Relaxed structures from a DFT study of interstitial H near the interface of SiO2 on 4H-SiC(1-100)

They can include metastable forms and reference structures, such as a clean host or a free molecule. Learned potentials proposed many of the starting structures, and made any amorphous part.

A periodic cell (C160H9O138Si224, net moment 1 μB), relaxed in HSE06:
531
Lattice="12.3112 10.0772 0 -12.3112 10.0772 0 -0.1149 0.7693 25.09" pbc="T T T"
Si -4.684 5.166 0.197
Si 4.532 5.278 0.18
C -4.542 7.071 0.208
C 7.771 7.071 0.21
C -7.698 7.191 0.164
C 4.614 7.192 0.166
H -9.27 10.024 0.184
H 3.044 10.028 0.189
Si -4.681 15.243 0.194
Si 4.532 15.354 0.185
Si 1.483 5.293 0.322
C 1.497 7.184 0.25
Si 1.485 15.369 0.33
C 1.496 17.258 0.254
Si -1.562 5.144 0.361
C -1.564 7.036 0.376
Si -1.555 15.221 0.366
C -1.563 17.113 0.381
Si 3.031 2.784 1.124
C -3.157 4.539 1.14
Si -9.248 7.759 1.14
Si -6.139 7.768 1.063
Si 3.064 7.761 1.141
Si 6.172 7.769 1.065
Si -6.208 12.766 1.145
Si 3.033 12.861 1.133
C -3.152 14.617 1.136
C -6.231 14.652 1.056
C 6.079 14.652 1.063
Si -0.014 2.647 1.166
Si -3.122 2.695 1.241
C -0.009 4.534 1.177
C 3.039 4.677 1.187
Si -3.092 7.755 1.209
Si -0.025 7.759 1.192
Si 9.219 7.755 1.213
C -9.262 9.627 1.208
C -0.069 9.638 1.209
C 3.051 9.629 1.212
C -6.136 9.652 1.172
C -3.111 9.651 1.194
C 6.174 9.653 1.177
C 9.197 9.651 1.199
Si -0.01 12.725 1.174
Si -3.119 12.772 1.237
Si 6.101 12.767 1.153
C -0.005 14.611 1.189
C 3.04 14.753 1.196
Si -0.026 17.835 1.196
C -0.073 19.713 1.208
C 1.533 2.084 2.031
Si -10.807 10.269 2.049
Si -7.712 10.277 2.028
Si 4.599 10.278 2.036
C -7.756 12.176 2.004
C 1.536 12.163 2.041
C 4.556 12.177 2.015
C -1.563 2.079 2.082
Si -4.639 10.265 2.098
Si -1.582 10.262 2.107
Si 1.507 10.27 2.054
Si 7.669 10.265 2.105
Si 10.728 10.261 2.109
C -4.671 12.161 2.072
C -1.563 12.157 2.083
C 7.637 12.161 2.08
Si -6.197 5.215 2.882
Si -3.128 5.21 2.923
Si -0.029 5.199 2.946
Si 3.048 5.249 2.948
Si 6.116 5.215 2.874
C -6.157 7.114 2.86
C -0.022 7.1 2.949
C 3.059 7.136 2.927
C 6.154 7.115 2.862
Si -3.124 15.288 2.919
C 3.059 17.213 2.927
C -3.099 7.105 2.956
Si -0.024 15.276 2.959
Si 3.05 15.326 2.958
C -3.099 17.183 2.961
C -0.022 17.176 2.954
Si -1.566 2.702 3.84
Si 1.515 2.704 3.811
C -4.664 4.592 3.807
C -1.581 4.59 3.819
C 1.508 4.594 3.829
C 4.59 4.597 3.798
Si -7.703 7.749 3.787
Si -4.643 7.733 3.816
Si -1.56 7.73 3.841
Si 1.518 7.746 3.829
Si 7.667 7.734 3.821
Si 4.609 7.75 3.79
C -10.809 9.632 3.826
C -7.711 9.637 3.807
C 1.506 9.634 3.83
C 4.6 9.638 3.815
Si -7.737 12.783 3.793
Si -4.654 12.782 3.828
Si -1.566 12.78 3.842
Si 1.518 12.782 3.823
Si 4.575 12.784 3.805
Si 7.655 12.781 3.837
C -4.659 14.669 3.795
C -1.58 14.667 3.824
C 1.517 14.671 3.849
C 4.59 14.675 3.812
Si -1.56 17.807 3.846
Si 1.517 17.821 3.83
C -4.637 9.621 3.851
C -1.57 9.62 3.861
C 7.672 9.622 3.859
C 10.74 9.619 3.863
Si -0.027 0.183 4.726
C -0.025 2.08 4.711
Si -9.261 10.256 4.696
Si -6.182 10.26 4.706
Si -3.104 10.258 4.737
Si -0.027 10.261 4.726
Si 3.053 10.259 4.707
Si 6.127 10.261 4.718
Si 9.207 10.258 4.741
C -9.266 12.151 4.689
C -6.194 12.153 4.682
C -3.109 12.156 4.72
C -0.025 12.158 4.713
C 3.048 12.155 4.705
C 6.115 12.155 4.697
C 9.204 12.155 4.722
Si -4.65 5.223 5.588
Si -1.574 5.224 5.597
Si 1.497 5.224 5.594
Si 4.59 5.223 5.57
C -7.711 7.121 5.574
C -4.64 7.114 5.591
C -1.564 7.115 5.611
C 1.514 7.119 5.61
C 4.601 7.12 5.577
C 7.667 7.116 5.598
Si -4.644 15.301 5.573
Si -1.573 15.302 5.602
Si 1.508 15.301 5.62
Si 4.591 15.302 5.586
C -1.564 17.192 5.617
C 1.512 17.194 5.611
C 3.036 4.589 6.447
Si -6.185 12.774 6.445
C -6.177 14.663 6.433
Si -0.032 2.707 6.483
C -3.106 4.594 6.482
C -0.042 4.596 6.495
Si -6.174 7.741 6.471
Si -3.103 7.743 6.49
Si -0.03 7.742 6.5
Si 3.063 7.74 6.487
Si 6.131 7.742 6.484
C -9.267 9.623 6.473
C -6.174 9.625 6.475
C -3.097 9.632 6.505
C -0.029 9.63 6.498
C 3.049 9.628 6.486
C 6.132 9.628 6.49
C 9.214 9.631 6.509
Si -9.27 12.775 6.454
Si -3.103 12.783 6.493
Si -0.034 12.784 6.484
Si 3.045 12.78 6.475
Si 6.125 12.778 6.463
Si 9.211 12.782 6.493
C -3.108 14.673 6.486
C -0.041 14.673 6.499
C 3.055 14.671 6.497
C 6.122 14.667 6.466
Si -3.104 17.82 6.496
Si -0.029 17.819 6.505
Si 3.059 17.814 6.481
C -0.028 19.707 6.499
Si -7.721 10.243 7.338
C -7.722 12.124 7.293
C 4.589 12.148 7.331
C -1.559 2.089 7.394
C 1.501 2.08 7.355
Si 4.59 10.249 7.367
Si -10.802 10.262 7.373
Si -4.64 10.264 7.369
Si -1.558 10.267 7.394
Si 1.507 10.263 7.375
Si 7.673 10.263 7.376
Si 10.753 10.267 7.397
C -4.651 12.159 7.353
C -1.56 12.166 7.393
C 1.497 12.157 7.356
C 7.666 12.156 7.354
Si 3.02 5.215 8.214
C -6.166 7.118 8.241
Si -6.171 15.295 8.19
Si 6.123 15.304 8.232
Si -3.101 5.231 8.26
Si -0.049 5.228 8.28
C -3.101 7.124 8.265
C -0.04 7.12 8.281
C 3.061 7.107 8.275
C 6.141 7.107 8.26
Si -3.106 15.308 8.268
Si -0.049 15.306 8.28
Si 3.055 15.302 8.281
C -3.103 17.2 8.274
C -0.038 17.198 8.289
C 3.062 17.197 8.269
C 4.586 4.517 8.931
Si -7.722 12.737 9.034
Si 1.492 2.702 9.125
C -4.654 4.598 9.091
C 1.494 4.593 9.146
Si -7.688 7.736 9.138
Si 1.509 7.745 9.145
Si -4.637 7.752 9.146
C -7.713 9.621 9.114
C -4.632 9.639 9.141
C 4.597 9.597 9.139
C 7.681 9.636 9.148
Si -4.652 12.789 9.123
Si 1.487 12.778 9.123
Si 4.594 12.787 9.078
Si 7.665 12.789 9.118
C -4.665 14.678 9.111
C 1.489 14.669 9.147
Si -1.556 2.716 9.182
C -1.582 4.608 9.207
Si 4.618 7.697 9.18
Si 7.673 7.75 9.159
Si -1.58 7.75 9.179
C -10.807 9.634 9.153
C -1.552 9.64 9.172
C 1.502 9.633 9.152
C 10.759 9.641 9.175
Si -1.558 12.792 9.179
C -1.583 14.685 9.206
C 4.609 14.675 9.164
Si -1.581 17.829 9.184
Si 1.515 17.824 9.151
C -9.253 12.133 9.913
C 3.053 12.13 9.906
H 4.56 4.84 9.967
Si -9.248 10.233 10.006
Si 3.058 10.234 10.007
Si -6.183 10.272 9.99
Si -3.093 10.275 10.038
Si 6.13 10.273 9.993
Si 9.22 10.28 10.045
C -6.208 12.163 9.966
C -3.115 12.157 10.007
C 6.11 12.154 9.953
C 9.198 12.162 10.016
C -0.011 2.102 10.101
Si -0.022 10.273 10.083
C -0.014 12.178 10.103
Si -0.02 20.352 10.082
Si -4.66 5.241 10.835
Si 1.506 5.249 10.921
C -7.643 7.12 10.922
C -4.631 7.14 10.928
C 1.511 7.141 10.914
C 7.675 7.15 10.95
Si -4.662 15.325 10.865
Si 1.484 15.319 10.913
C 1.519 17.209 10.928
Si -1.587 5.262 11.013
C -1.601 7.155 10.984
C 4.665 7.152 11.026
Si -1.586 15.337 11.01
Si 4.651 15.304 10.973
C -1.601 17.232 10.99
Si -9.267 12.797 11.615
Si 3.035 12.786 11.602
Si -6.243 12.76 11.732
Si 6.071 12.764 11.705
C 3.036 14.674 11.734
C -3.187 4.575 11.773
C 3.016 4.592 11.804
Si 4.708 5.456 11.809
Si 3.057 7.748 11.8
Si -6.135 7.812 11.823
Si -0.035 7.764 11.804
C -9.23 9.576 11.786
C 3.064 9.606 11.793
C -6.173 9.687 11.754
C -3.085 9.695 11.826
C 6.15 9.722 11.769
C 9.227 9.707 11.836
Si -3.095 12.761 11.773
Si 9.216 12.775 11.785
C -3.17 14.643 11.78
C 6.21 14.636 11.844
Si -0.03 17.843 11.804
Si 3.114 17.781 11.765
Si -0.006 2.76 11.915
C -0.037 4.657 11.923
Si -3.136 7.821 11.864
Si 6.194 7.871 11.857
C -0.018 9.631 11.883
Si -0.014 12.838 11.916
C -0.042 14.733 11.921
Si -3.133 17.908 11.875
C -0.015 19.706 11.878
C -6.016 14.609 11.953
C 1.614 2.051 12.643
Si -7.717 10.292 12.649
Si 4.589 10.304 12.647
C 1.611 12.147 12.649
C -7.8 12.188 12.61
C -4.689 12.189 12.631
C 4.515 12.188 12.584
C 7.611 12.22 12.63
C -1.57 2.097 12.704
Si -10.737 10.226 12.679
Si 1.562 10.245 12.694
Si -4.654 10.327 12.655
Si 7.665 10.36 12.674
C -1.574 12.168 12.702
Si -1.549 10.296 12.785
Si 10.77 10.303 12.787
O -3.615 4.956 13.125
O -3.52 14.989 13.164
O 3.285 17.011 13.217
O 3.044 7.009 13.272
O -0.091 7.1 13.301
O -0.082 17.183 13.303
O -5.924 7.511 13.449
Si 2.988 15.424 13.436
Si 2.941 5.372 13.521
O -3.34 7.572 13.495
O 6.394 7.551 13.481
Si 7.157 14.539 13.506
O -3.336 17.652 13.505
Si 0.058 5.508 13.623
Si -5.038 14.473 13.579
Si 0.08 15.59 13.61
H -1.636 2.489 13.728
H -1.651 12.561 13.724
O 2.094 2.504 13.939
O 2.118 12.627 13.926
O -4.903 12.862 13.906
O 7.321 12.93 13.867
H 4.628 9.843 14.049
H -7.676 9.83 14.05
Si -8.59 12.858 14.147
Si 3.758 12.874 14.115
O -10.572 9.718 14.209
O -4.698 9.73 14.171
O 1.733 9.74 14.224
O 7.638 9.755 14.19
O 1.564 15.341 14.179
O 1.511 5.235 14.256
Si -4.653 8.105 14.323
Si 7.678 8.13 14.344
O 3.998 14.497 14.314
O 3.919 4.398 14.418
O -1.491 9.841 14.361
O 10.83 9.843 14.361
O -5.679 5.132 14.842
O -0.967 5.099 14.805
O -0.912 15.17 14.81
O -5.616 15.168 14.881
O -8.14 12.147 15.5
O 4.187 12.177 15.479
Si 1.767 9.015 15.665
O 2.802 17.829 15.742
Si 1.774 19.089 15.658
O 2.792 7.754 15.766
O -4.654 7.836 15.916
O 7.673 7.844 15.934
Si -1.125 9.425 15.888
Si -1.113 19.507 15.888
O 0.24 8.544 15.955
O 0.247 18.62 15.954
Si -0.977 4.691 16.371
O 5.079 6.412 16.431
Si -0.973 14.763 16.373
Si -6.199 15.239 16.386
Si 6.111 15.247 16.367
O -1.293 3.106 16.461
O -7.228 6.42 16.459
O -1.289 13.179 16.459
O -2.353 8.685 16.601
O -2.34 18.773 16.607
O -10.014 10.106 16.745
O 2.297 10.109 16.749
Si -8.318 7.535 16.832
Si 4.001 7.532 16.835
O -0.801 10.705 16.798
O 11.524 10.711 16.794
Si -8.112 12.915 16.925
Si 4.2 12.925 16.914
O -6.819 13.858 16.949
O 5.486 13.874 16.946
O 2.966 3.858 17.131
O 0.454 4.933 17.129
O -2.173 5.458 17.118
O -7.678 9.03 17.095
O 4.639 9.03 17.088
O 2.956 13.936 17.11
O -2.197 15.524 17.083
O -4.875 5.267 17.234
Si -3.805 8.362 17.232
Si 8.526 8.368 17.247
O 0.446 15.009 17.15
O -4.909 15.374 17.301
Si -0.612 2.047 17.474
Si -0.614 12.118 17.474
O 0.935 2.435 17.717
Si -8.711 10.154 17.718
Si 3.606 10.155 17.713
O 0.935 12.506 17.715
Si 1.531 3.936 17.843
Si 1.531 14.006 17.846
O -8.117 11.648 17.939
O 4.197 11.651 17.919
Si -3.517 5.539 18.01
O -4.528 9.646 17.963
O 7.79 9.646 17.974
Si -3.513 15.62 18.018
O 3.289 7.105 18.229
O 3.26 17.19 18.218
O -3.649 7.148 18.329
O -3.612 17.231 18.341
O -1.273 2.147 18.935
O -1.272 12.225 18.936
O -3.45 4.376 19.155
O -9.119 9.601 19.187
O 3.206 9.603 19.183
O -3.424 14.45 19.155
O 1.791 4.349 19.38
O 1.805 14.409 19.383
Si -4.3 10.212 19.501
Si 8.015 10.214 19.511
Si -8.976 8.025 19.556
Si 3.343 8.028 19.561
O -2.731 9.799 19.641
O 9.584 9.803 19.648
O -4.428 11.873 19.783
O 7.88 11.873 19.79
O -7.5 7.78 20.152
O 4.812 7.787 20.173
Si -3.76 13.336 20.317
Si 8.545 13.338 20.32
O -0.618 8.18 20.363
O -0.611 18.26 20.367
Si -1.037 2.179 20.537
O 2.078 7.634 20.456
O -5.309 9.324 20.467
O 7.007 9.326 20.476
Si -1.036 12.252 20.537
O 2.083 17.704 20.466
Si -1.645 9.389 20.759
Si -1.639 19.468 20.765
Si 1.198 4.356 20.88
Si 1.203 14.426 20.881
O 0.186 3.106 21.023
O 0.188 13.178 21.024
O -2.415 2.811 21.092
O 0.396 5.76 21.068
Si 0.615 7.366 21.074
Si -6.209 8.078 21.07
Si 6.109 8.081 21.082
O -0.787 10.736 21.056
O 11.525 10.742 21.061
O -2.414 12.881 21.096
O 0.399 15.83 21.06
Si 0.617 17.437 21.077
O -5.385 6.688 21.252
O 6.933 6.691 21.255
O -4.534 14.271 21.434
O 7.772 14.269 21.441
O 2.429 4.156 21.949
O -2.634 8.979 21.962
O 9.685 8.978 21.966
O 2.429 14.229 21.956
Si -4.521 5.656 22.171
Si -4.514 15.732 22.169
O -3.082 6.432 22.359
O -3.074 16.508 22.362
O -6.828 8.357 22.53
O 5.497 8.36 22.545
O 0.635 7.913 22.581
O 0.635 17.977 22.586
Si -2.939 7.892 23.081
O -9.374 8.98 23.141
O 2.942 8.978 23.137
Si -2.933 17.969 23.085
Si 2.741 4.515 23.497
Si 2.741 14.588 23.504
Si -7.835 8.935 23.627
Si 4.479 8.937 23.631
O -5.001 5.474 23.722
Si 1.413 8.799 23.66
O -11.548 10.301 23.704
O 0.772 10.308 23.706
O -4.996 15.55 23.72
Si 1.409 18.871 23.663
O 4.091 5.423 23.761
O -7.337 10.496 23.756
O 4.969 10.5 23.762
O 4.09 15.497 23.767
O 1.458 5.426 23.914
O -4.309 8.238 23.926
O 8.008 8.239 23.929
O -1.812 10.946 23.914
O 10.491 10.943 23.916
O -4.657 10.977 23.88
O 7.649 10.976 23.884
O 1.458 15.498 23.923
H -1.632 5.5 24.04
H -1.613 15.577 24.045
O -1.665 8.113 24.062
O -1.66 18.19 24.067
Si -0.331 1.034 24.583
O 2.858 3.268 24.569
Si -0.324 11.116 24.584
Si -6.132 11.194 24.57
Si 6.176 11.196 24.576
Si -3.235 11.283 24.62
Si 9.07 11.282 24.624
O 2.86 13.343 24.578
O -0.096 2.65 24.78
O -0.09 12.732 24.786
O -6.344 12.801 24.758
O 5.964 12.803 24.766
O -3.223 12.903 24.828
O 9.082 12.902 24.832
